Relaxed point defects in AlLiV4Mg2O8 (I-42d)

Each is one defect in a periodic cell, named by the atoms that it adds and removes. Nearby atoms may have rearranged, and its site needn't be the most stable one. Unless it was free, the lattice is the bulk crystal's, which may come from another functional.

One V vacancy (Al8Li8Mg16O64V31, net moment 1 μB), relaxed in r2SCAN+U:
127
Lattice="3.0196 -3.0196 -8.3184 0 12.0783 0 9.0587 -15.0978 8.3184" pbc="T T T"
V 3.017 -0.007 -8.307
O 3.029 -3.032 -6.466
O 3.018 3.016 -6.37
Mg 4.517 -4.481 -6.175
V 4.514 -1.524 -6.234
Mg 4.575 1.51 -6.23
V 4.532 4.538 -6.231
O 3.004 -0.029 -6.099
O 3.024 6.053 -6.119
O 4.432 -4.713 -4.16
Li 5.592 -3.013 -4.151
Al 3.036 -0.064 -4.15
O 4.369 1.369 -4.208
V 3.019 3.021 -4.169
Li 6.048 3.028 -4.156
O 1.671 4.671 -4.212
Al 3.016 6.116 -4.153
V 6.036 -6.054 -4.146
O 1.598 -1.331 -4.105
O 4.443 -1.311 -4.128
V 6.044 0.023 -4.145
O 1.674 1.351 -4.108
O 4.368 4.683 -4.109
O 1.592 7.351 -4.134
O 9.063 -12.076 -2.203
O 9.062 -6.04 -2.207
O 3.021 -0.026 -2.195
O 3.006 6.055 -2.198
Mg 7.557 -10.512 -2.08
V 7.547 -7.547 -2.083
V 4.468 -4.474 -2.067
Mg 7.522 -4.469 -2.098
O 6.004 -3.015 -2.133
V 1.586 -1.578 -2.094
Mg 4.504 -1.574 -2.123
V 7.537 -1.519 -2.091
V 4.533 1.52 -2.083
Mg 1.52 1.559 -2.092
O 6.038 3.026 -2.131
V 1.508 4.522 -2.088
Mg 4.522 4.492 -2.086
Mg 1.546 7.608 -2.128
O 9.07 -9.053 -2.03
O 9.055 -3.032 -2.027
O 3.021 3.021 -2.022
O 6.013 -6.014 -1.948
O 2.966 -2.964 -1.915
O 6.043 0.012 -1.945
O 10.721 -7.407 -0.075
O 7.403 -4.677 -0.051
O 1.368 1.358 -0.068
O 1.355 7.387 -0.051
O 10.715 -13.44 -0.045
V 9.057 -12.08 -0.013
O 7.401 -10.717 -0.048
O 10.723 -10.716 0.047
V 6.039 -9.053 0.013
Li 9.09 -9.046 -0.007
O 7.396 -7.393 0.05
Al 6.039 -6.031 -0.003
V 9.066 -6.038 -0.017
O 10.715 -4.673 0.031
Li 9.086 -3.074 0.006
V 6.031 -3.01 0.007
O 1.38 -1.38 -0.019
O 7.388 -1.356 0.047
O 4.675 -1.346 -0.047
V 3.025 0.004 -0.005
Al 6.034 0.004 -0.004
Li 3.006 3.01 0
O 4.676 4.69 -0.049
V 3.013 6.043 -0.008
V 0.009 9.05 0.004
O 4.678 -4.673 0.052
Li 2.998 -2.981 0.058
O 4.679 1.37 0.056
O 1.355 4.671 0.053
O 6.045 -6.037 1.947
O 9.073 -9.054 2.015
O 3.009 -3.013 2.03
O 9.069 -3.028 2.027
O 6.032 0.006 1.95
O 3.006 3.017 2.021
V 10.562 -13.602 2.089
O 9.061 -12.083 2.13
V 7.561 -10.564 2.08
Mg 10.524 -10.57 2.086
Mg 7.614 -7.544 2.09
V 10.587 -7.541 2.079
O 9.09 -6.046 2.137
Mg 10.585 -4.589 2.144
Mg 4.481 -4.525 2.083
V 7.577 -4.535 2.089
V 4.502 -1.5 2.093
Mg 7.594 -1.511 2.073
O 2.991 0.006 2.135
Mg 4.465 1.508 2.098
V 4.518 4.529 2.081
O 3.016 6.044 2.134
O 6.042 -9.055 2.2
O 6.039 -3.019 2.198
O 7.391 -7.724 4.107
V 6.07 -6.038 4.144
O 4.694 -4.4 4.106
O 7.384 -1.639 4.098
V 6.008 0 4.146
O 4.696 1.692 4.11
Li 9.043 -12.066 4.157
O 7.39 -10.437 4.208
Al 6.042 -9.057 4.159
V 9.057 -9.083 4.169
O 4.693 -7.679 4.208
Li 9.452 -6.086 4.156
O 7.393 -4.345 4.202
Al 6.037 -3.019 4.156
V 9.053 -2.995 4.166
O 4.687 -1.693 4.206
O 9.06 -12.084 6.186
Mg 7.541 -10.624 6.239
V 7.568 -7.539 6.223
O 9.112 -6.026 6.178
Mg 7.568 -4.59 6.213
V 7.557 -1.513 6.225
O 9.11 -3.065 6.349
O 9.053 -9.071 6.371
Al 9.06 -9.062 8.312
Al 9.061 -3.022 8.303
